K2HgSe2 (C2/m)

This crystal was modelled from Cs2HgPo2 (C2/m; itself a constructed crystal) by replacing Po by Se, then replacing Cs by K.

The geometry is from r2SCAN (VASP, 450 eV cutoff) under symmetry constraints. Single-point runs followed with G0W0@HSE06 (VASP). Values from PBEsol (VASP) follow a separate relaxation.

Computing times, on virtual CPUs of a shared Intel Xeon server
Method | k-points | One run
r2SCAN (VASP) | 5×5×6 | not given
r2SCAN (GPAW) | 5×5×6 | 2.8 min on 6 CPUs
PBEsol (VASP) | 5×5×6 | not given
r2SCAN+D4 (VASP) | 5×5×6 | not given
HSE06 (VASP) | 3×3×4 | not given
r2SCAN0 (VASP) | 3×3×3 | not given
G0W0@HSE06 (VASP) | 3×3×3 | not given
evGW0@r2SCAN (VASP) | 3×3×3 | not given
One run is the wall time to compute the 5-atom cell from scratch, at fixed geometry with those k-points, plus any analysis of its bands, orbitals and charges, which differs between methods. Semilocal runs correct the energies, forces and stresses of HSE06 (VASP) for a coarse k-mesh, and a single run's time leaves them out.

The cell's proportions changed by 41% as it relaxed. The G0W0@HSE06 gap is rough, as its basis and k-mesh aren't fully converged. Spin-orbit coupling is left out of the properties listed below, though the crystal holds Hg.

data_K2HgSe2
_symmetry_space_group_name_H-M 'C2/m'
_symmetry_Int_Tables_number 12
_cell_length_a 16.798
_cell_length_b 4.804
_cell_length_c 4.697
_cell_angle_alpha 90
_cell_angle_beta 100.3
_cell_angle_gamma 90
loop_
_atom_site_label
_atom_site_fract_x
_atom_site_fract_y
_atom_site_fract_z
K1 0.3415 0 0.267
Hg1 0 0 0
Se1 0.1419 0 0.2313

Band gap (eV): r2SCAN gives 1.99, G0W0@HSE06 gives 3.67, PBEsol gives 1.53
Formation energy (eV/atom): r2SCAN gives −0.997, PBEsol gives −0.818
Volume per atom (Å³): r2SCAN gives 37.29, PBEsol gives 36.89
Bulk modulus (GPa): PBEsol gives 11
Harmonic-mean electron mass (m_e): r2SCAN gives 0.386, PBEsol gives 0.361

In r2SCAN the gap is indirect; the valence edge is mainly Se p. The self-consistent evGW0@r2SCAN in the program VASP gives a band gap of 3.73 eV. Local-orbital WC in the program SIESTA has no result, as it relaxes the parent to another structure.

At 0 K, PBEsol finds no imaginary vibration at the zone centre.